Relaxed surfaces of Hf2Mo2C3 (R-3m)

Miller indices refer to the conventional cell with roughly a = 3.2 Å, c = 29.7 Å. A slab's termination, or an adsorbate's site, needn't be the most stable one. Unless it was free, the lattice is the bulk crystal's, which may come from another functional.

A (0001) slab (3 C, 2 Hf and 2 Mo atoms), relaxed in RPBE:
7
Lattice="3.1879 0 0 -1.594 2.7608 0 0 0 22.7944" pbc="T T F"
Mo 0 0 7.532
C 0 1.841 8.594
Hf 1.594 0.92 10.047
C 0 0 11.397
Hf 0 1.841 12.747
C 1.594 0.92 14.2
Mo 0 0 15.262

A (0001) slab with CO added as an adsorbate (10 C, 6 Hf, 6 Mo and 1 O atoms), relaxed in RPBE with the first 12 atoms held:
23
Lattice="0 5.5216 0 -4.7819 2.7608 0 0 0 22.7944" pbc="T T F"
Mo 0 0 6.282
Mo -1.594 2.761 6.282
Mo -3.188 5.522 6.282
C -3.188 1.841 7.344
C 0 1.841 7.344
C -1.594 4.601 7.344
Hf -1.594 0.92 8.797
Hf -3.188 3.681 8.797
Hf 0 3.681 8.797
C 0 0 10.147
C -1.594 2.761 10.147
C -3.188 5.522 10.147
Hf -3.188 1.84 11.497
Hf 0 1.841 11.498
Hf -1.594 4.601 11.498
C -1.613 0.931 12.947
C -3.169 3.693 12.945
C -0.001 3.659 12.945
Mo -4.778 2.759 14.02
Mo -1.594 2.761 14.006
Mo -3.188 5.522 14.006
C -4.757 8.267 16.039
O -4.745 8.26 17.207

A (0001) slab with CO added as an adsorbate (10 C, 6 Hf, 6 Mo and 1 O atoms), relaxed in RPBE with the first 12 atoms held:
23
Lattice="0 5.5216 0 -4.7819 2.7608 0 0 0 22.7944" pbc="T T F"
Mo 0 0 6.282
Mo -1.594 2.761 6.282
Mo -3.188 5.522 6.282
C -3.188 1.841 7.344
C 0 1.841 7.344
C -1.594 4.601 7.344
Hf -1.594 0.92 8.797
Hf -3.188 3.681 8.797
Hf 0 3.681 8.797
C 0 0 10.147
C -1.594 2.761 10.147
C -3.188 5.522 10.147
Hf -0.002 1.835 11.484
Hf -1.596 4.594 11.506
Hf -3.188 7.359 11.512
C -1.609 0.93 12.89
C -3.168 3.699 12.948
C -0.004 3.664 12.976
Mo -0.042 0.123 14.035
Mo -1.546 2.722 14.036
Mo -3.201 5.502 14.009
C -0.44 1.282 15.621
O -0.832 2.085 16.437
